Relaxed surfaces of TlPbPO4 (Pnma)

Miller indices refer to the conventional cell with roughly a = 7.5 Å, b = 5.7 Å, c = 10.0 Å. A slab's termination, or an adsorbate's site, needn't be the most stable one. Unless it was free, the lattice is the bulk crystal's, which may come from another functional.

A (001) slab (32 O, 8 P, 8 Pb and 8 Tl atoms), relaxed in r2SCAN+rVV10:
56
Lattice="5.6923 0 0 0 7.6902 0 0 0 33.2622" pbc="T T F"
Pb 1.423 3.579 7.385
O 2.994 1.939 7.726
O 5.544 1.939 7.726
Tl 4.269 6.624 8.391
P 4.269 2.359 8.492
O 1.423 5.986 8.533
O 4.269 3.896 8.707
O 1.423 3.774 9.708
Tl 1.423 1.022 9.948
O 4.269 1.665 9.879
P 1.423 5.326 9.917
O 0.158 5.732 10.72
O 2.688 5.732 10.72
Pb 4.269 3.96 11.161
Pb 4.269 0.143 12.236
O 0.155 1.923 12.619
O 2.691 1.923 12.619
P 1.423 1.509 13.407
Tl 1.423 5.007 13.36
O 4.269 5.542 13.524
O 1.423 7.66 13.616
O 4.269 0.065 14.703
O 1.423 2.18 14.799
P 4.269 6.216 14.913
Tl 4.269 2.733 14.955
O 3.002 5.803 15.706
O 5.536 5.803 15.706
Pb 1.423 7.61 16.093
Pb 1.423 3.765 17.169
O 3.002 1.958 17.557
O 5.536 1.958 17.557
P 4.269 2.371 18.349
Tl 4.269 6.578 18.308
O 1.423 6.025 18.464
O 4.269 3.91 18.559
O 1.423 3.815 19.646
O 4.269 1.697 19.738
Tl 1.423 1.162 19.902
P 1.423 5.354 19.856
O 0.155 5.768 20.643
O 2.691 5.768 20.643
Pb 4.269 3.988 21.026
Pb 4.269 0.114 22.101
O 0.158 1.887 22.543
O 2.688 1.887 22.543
P 1.423 1.481 23.345
Tl 1.423 4.867 23.314
O 4.269 5.51 23.384
O 1.423 7.619 23.554
O 4.269 0.051 24.555
O 1.423 2.141 24.729
P 4.269 6.204 24.77
Tl 4.269 2.779 24.871
O 2.994 5.784 25.536
O 5.544 5.784 25.536
Pb 1.423 7.424 25.877

A (101) slab (32 O, 8 P, 8 Pb and 8 Tl atoms), relaxed in r2SCAN+rVV10 with the first 18 atoms held:
56
Lattice="5.6923 0 0 0 12.6247 0 0 0 25.807" pbc="T T F"
Pb 1.423 2.428 10.985
Pb 4.269 8.792 11.053
O 1.423 12.105 11.235
Tl 4.269 12.574 11.522
P 1.423 10.578 11.556
O 1.423 4.835 11.971
O 0.145 10.199 12.368
O 2.701 10.199 12.368
Tl 4.269 4.99 12.498
Tl 1.423 7.634 13.309
O 2.991 2.426 13.439
O 5.547 2.426 13.439
O 4.269 7.79 13.836
Tl 1.423 0.051 14.285
P 4.269 2.046 14.251
O 4.269 0.52 14.572
Pb 1.423 3.832 14.754
Pb 4.269 10.197 14.822
Tl 1.423 2.811 7.339
O 2.979 10.34 7.504
O 5.56 10.34 7.504
O 4.269 3.238 7.761
Tl 1.423 8.182 7.959
P 4.269 9.979 8.263
O 4.269 8.456 8.574
Pb 1.423 11.697 8.652
Pb 4.269 5.623 8.843
P 4.269 2.541 9.125
O 2.997 1.671 9.302
O 5.542 1.671 9.302
O 1.423 4.411 9.478
O 4.269 10.722 9.64
O 4.269 3.662 10.223
O 1.423 9.822 10.191
O 0.154 6.387 10.411
O 2.692 6.387 10.411
P 1.423 5.51 10.577
P 4.269 7.115 15.23
O 3 6.237 15.396
O 5.538 6.237 15.396
O 4.269 2.803 15.616
O 1.423 8.963 15.584
O 1.423 1.903 16.167
O 4.269 8.214 16.329
O 0.151 10.954 16.505
O 2.695 10.954 16.505
P 1.423 10.084 16.682
Pb 1.423 7.002 16.964
Pb 4.269 0.928 17.155
O 1.423 4.169 17.233
P 1.423 2.645 17.544
Tl 4.269 4.442 17.848
O 1.423 9.387 18.046
O 0.132 2.285 18.303
O 2.714 2.285 18.303
Tl 4.269 9.814 18.468

A (100) slab (32 O, 8 P, 8 Pb and 8 Tl atoms), relaxed in r2SCAN+rVV10 with the first 34 atoms held:
56
Lattice="5.6923 0 0 0 10.0123 0 0 0 31.3921" pbc="T T F"
O 4.269 9.409 11.568
O 2.991 1.598 11.831
O 5.547 1.598 11.831
O 0.145 6.604 11.871
O 2.701 6.604 11.871
O 1.423 4.402 12.134
P 4.269 0.802 12.243
Tl 4.269 4.205 12.647
Pb 1.423 1.912 13.731
O 4.269 0.587 13.794
Pb 4.269 8.1 13.816
O 1.423 9.426 13.753
Tl 1.423 5.808 14.9
P 1.423 9.21 15.304
O 4.269 5.61 15.413
O 2.991 3.409 15.676
O 5.547 3.409 15.676
O 0.145 8.415 15.716
O 2.701 8.415 15.716
O 1.423 0.604 15.979
P 4.269 4.204 16.088
Tl 4.269 0.801 16.492
Pb 1.423 3.094 17.576
O 4.269 4.419 17.639
O 1.423 5.593 17.598
Pb 4.269 6.918 17.661
Tl 1.423 9.211 18.745
P 1.423 5.809 19.149
O 4.269 9.409 19.258
O 2.991 1.598 19.521
O 5.547 1.598 19.521
O 0.145 6.604 19.561
O 2.701 6.604 19.561
O 1.423 4.402 19.824
Tl 1.423 5.377 7.1
O 4.269 5.675 7.876
O 2.989 3.513 8.177
O 5.549 3.513 8.177
P 4.269 4.289 8.544
Pb 1.423 3.096 9.891
O 1.423 5.605 9.925
O 4.269 4.559 10.1
Pb 4.269 6.895 10.071
Tl 1.423 9.298 11.102
P 1.423 5.803 11.462
P 4.269 0.797 19.93
Tl 4.269 4.292 20.29
Pb 1.423 1.889 21.321
O 1.423 9.565 21.293
O 4.269 0.599 21.467
Pb 4.269 8.102 21.501
P 1.423 9.295 22.848
O 0.143 8.519 23.215
O 2.703 8.519 23.215
O 1.423 0.669 23.516
Tl 4.269 0.371 24.292

A (102) slab (48 O, 12 P, 12 Pb and 12 Tl atoms), relaxed in r2SCAN+rVV10 with the first 43 atoms held:
84
Lattice="5.6923 0 0 0 18.3521 0 0 0 29.462" pbc="T T F"
Tl 4.269 4.572 11.52
O 4.269 7.657 11.851
O 1.423 14.793 11.943
Pb 4.269 10.255 11.981
O 1.423 17.307 12.16
Tl 4.269 17.845 12.274
P 1.423 15.974 12.97
O 1.423 9.479 13.058
Pb 4.269 14.123 13.088
O 2.991 2.466 13.259
O 5.547 2.466 13.259
O 0.145 11.675 13.281
O 2.701 11.675 13.281
P 4.269 7.456 13.398
P 1.423 10.896 13.723
O 2.991 6.677 13.839
O 5.547 6.677 13.839
O 0.145 15.886 13.861
O 2.701 15.886 13.861
Pb 1.423 4.23 14.032
O 4.269 8.873 14.063
P 4.269 2.378 14.151
Tl 1.423 0.507 14.847
O 4.269 1.045 14.961
Pb 1.423 8.097 15.139
O 4.269 3.559 15.177
O 1.423 10.695 15.269
Tl 1.423 13.78 15.601
Tl 4.269 11.017 15.715
O 4.269 14.102 16.047
O 1.423 2.886 16.139
Pb 4.269 16.7 16.177
O 1.423 5.4 16.355
Tl 4.269 5.938 16.469
P 1.423 4.067 17.165
Pb 4.269 2.215 17.284
O 1.423 15.924 17.253
O 2.991 8.911 17.455
O 5.547 8.911 17.455
O 0.145 18.12 17.477
O 2.701 18.12 17.477
P 4.269 13.901 17.593
P 1.423 17.341 17.918
Tl 1.423 0.714 7.454
O 4.269 1.246 7.697
Pb 4.269 3.856 7.964
O 1.423 2.882 8.905
O 0.151 5.066 9.124
O 2.695 5.066 9.124
P 4.269 1.052 9.215
O 2.977 14.342 9.232
O 5.561 14.342 9.232
P 1.423 4.299 9.541
O 3.001 0.296 9.688
O 5.538 0.296 9.688
O 4.269 2.486 9.86
Pb 1.423 16.013 9.852
P 4.269 14.26 10.066
Tl 1.423 12.479 10.412
O 4.269 12.931 10.874
Pb 1.423 1.57 11.061
O 1.423 4.142 11.087
O 4.269 15.431 11.105
Tl 1.423 7.134 11.388
O 0.13 3.984 17.994
O 2.716 3.984 17.994
O 2.995 13.143 18.033
O 5.544 13.143 18.033
Pb 1.423 10.625 18.113
P 4.269 8.828 18.339
O 4.269 15.309 18.268
Tl 1.423 6.771 18.976
O 4.269 7.544 19.174
Pb 1.423 14.461 19.202
O 4.269 10.041 19.342
O 1.423 17.12 19.435
Tl 4.269 17.585 19.727
O 1.423 9.381 20.169
O 1.423 11.896 20.359
Tl 4.269 12.392 20.84
P 1.423 10.577 21.168
Pb 4.269 8.897 21.401
O 0.132 10.507 22.018
O 2.714 10.507 22.018

A (201) slab (48 O, 12 P, 12 Pb and 12 Tl atoms), relaxed in r2SCAN+rVV10 with the first 41 atoms held:
84
Lattice="5.6923 0 0 0 21.4504 0 0 0 28.6047" pbc="T T F"
O 4.269 11.28 11.638
O 1.423 10.17 12.021
O 1.423 4.9 12.31
O 2.991 14.589 12.384
O 5.547 14.589 12.384
P 4.269 15.479 12.484
Pb 4.269 8.956 12.555
Tl 4.269 4.9 12.86
O 2.991 2.174 13.033
O 5.547 2.174 13.033
Pb 4.269 18.577 12.979
Tl 1.423 21.106 13.169
O 1.423 17.317 13.395
P 1.423 10.525 13.546
O 4.269 0.024 13.577
P 4.269 1.579 13.703
O 1.423 12.079 13.672
O 4.269 16.237 13.854
Tl 4.269 12.448 14.08
O 0.145 9.93 14.216
O 2.701 9.93 14.216
Pb 1.423 14.977 14.27
Tl 1.423 7.204 14.389
Pb 1.423 3.148 14.694
P 1.423 18.075 14.765
O 4.269 7.203 14.939
O 0.145 18.965 14.865
O 2.701 18.965 14.865
O 4.269 1.933 15.228
O 1.423 0.824 15.611
O 1.423 17.004 15.9
O 2.991 5.243 15.974
O 5.547 5.243 15.974
P 4.269 6.133 16.073
Pb 4.269 21.059 16.145
Tl 4.269 17.003 16.45
Pb 4.269 9.231 16.569
O 2.991 14.277 16.623
O 5.547 14.277 16.623
Tl 1.423 11.759 16.758
O 1.423 7.971 16.985
Tl 1.423 4.025 7.29
O 4.269 4.561 7.892
O 2.991 2.65 8.949
O 5.548 2.65 8.949
P 4.269 3.51 9.014
Tl 1.423 9.146 9.374
Pb 4.269 6.508 9.519
O 2.974 11.372 9.482
O 5.565 11.372 9.482
O 1.423 5.219 9.817
O 4.269 9.301 10.098
P 4.269 10.853 10.14
O 4.269 4.316 10.371
Pb 1.423 2.879 10.699
Tl 1.423 16.178 10.822
Pb 1.423 12.324 10.988
P 1.423 5.959 11.179
O 0.155 6.85 11.285
O 2.691 6.85 11.285
O 4.269 16.572 11.399
P 1.423 1.191 17.121
O 1.423 2.744 17.216
O 4.269 12.166 17.222
P 4.269 13.707 17.312
O 4.269 6.876 17.441
O 0.123 0.632 17.738
O 2.723 0.632 17.738
Pb 1.423 5.591 17.689
Tl 4.269 2.757 17.908
Pb 1.423 15.189 18.22
P 1.423 8.675 18.377
O 0.142 9.553 18.464
O 2.704 9.553 18.464
O 4.269 14.116 18.806
O 1.423 13.007 19.015
O 1.423 7.595 19.462
Pb 4.269 11.707 19.726
Tl 4.269 7.784 19.958
P 1.423 13.304 20.566
O 1.423 14.837 20.7
O 0.142 12.707 21.179
O 2.704 12.707 21.179
Tl 4.269 14.84 21.533

A (001) slab (48 O, 12 P, 12 Pb and 12 Tl atoms), relaxed in r2SCAN+rVV10 with the first 34 atoms held:
84
Lattice="5.6923 0 0 0 7.6902 0 0 0 43.2745" pbc="T T F"
O 2.991 5.748 15.726
O 5.547 5.748 15.726
Pb 1.423 7.647 16.04
Pb 1.423 3.802 17.222
O 2.991 1.903 17.537
O 5.547 1.903 17.537
P 4.269 2.315 18.332
Tl 4.269 6.564 18.333
O 4.269 3.865 18.548
O 1.423 6.05 18.531
O 4.269 1.64 19.738
O 1.423 3.825 19.721
Tl 1.423 1.127 19.936
P 1.423 5.375 19.937
O 0.145 5.787 20.732
O 2.701 5.787 20.732
Pb 4.269 3.888 21.046
Pb 4.269 0.043 22.228
O 0.145 1.942 22.543
O 2.701 1.942 22.543
P 1.423 1.53 23.338
Tl 1.423 4.972 23.339
O 4.269 5.485 23.537
O 1.423 7.67 23.554
O 4.269 0.02 24.727
O 1.423 2.205 24.744
Tl 4.269 2.718 24.942
P 4.269 6.16 24.943
O 2.991 5.748 25.738
O 5.547 5.748 25.738
Pb 1.423 7.647 26.052
Pb 1.423 3.802 27.235
O 2.991 1.903 27.549
O 5.547 1.903 27.549
Pb 1.423 3.567 7.4
O 2.994 1.918 7.727
O 5.544 1.918 7.727
Tl 4.269 6.608 8.393
P 4.269 2.336 8.495
O 1.423 5.977 8.544
O 4.269 3.874 8.709
O 1.423 3.767 9.723
Tl 1.423 0.994 9.941
O 4.269 1.641 9.88
P 1.423 5.319 9.93
O 0.157 5.727 10.73
O 2.689 5.727 10.73
Pb 4.269 3.936 11.164
Pb 4.269 0.107 12.255
O 0.152 1.913 12.594
O 2.694 1.913 12.594
P 1.423 1.507 13.376
Tl 1.423 4.981 13.369
O 4.269 5.5 13.547
O 1.423 7.656 13.59
O 4.269 0.014 14.744
O 1.423 2.177 14.771
P 4.269 6.16 14.946
Tl 4.269 2.713 14.971
P 4.269 2.315 28.329
Tl 4.269 6.558 28.304
O 4.269 3.859 28.531
O 1.423 6.022 28.504
O 4.269 1.655 29.727
O 1.423 3.811 29.685
Tl 1.423 1.136 29.905
P 1.423 5.352 29.898
O 0.152 5.758 30.681
O 2.694 5.758 30.681
Pb 4.269 3.952 31.019
Pb 4.269 0.091 32.11
O 0.157 1.881 32.545
O 2.689 1.881 32.545
P 1.423 1.474 33.345
Tl 1.423 4.839 33.334
O 4.269 5.486 33.395
O 1.423 7.612 33.552
O 4.269 0.029 34.565
O 1.423 2.131 34.73
P 4.269 6.181 34.78
Tl 4.269 2.763 34.881
O 2.994 5.763 35.548
O 5.544 5.763 35.548
Pb 1.423 7.412 35.874
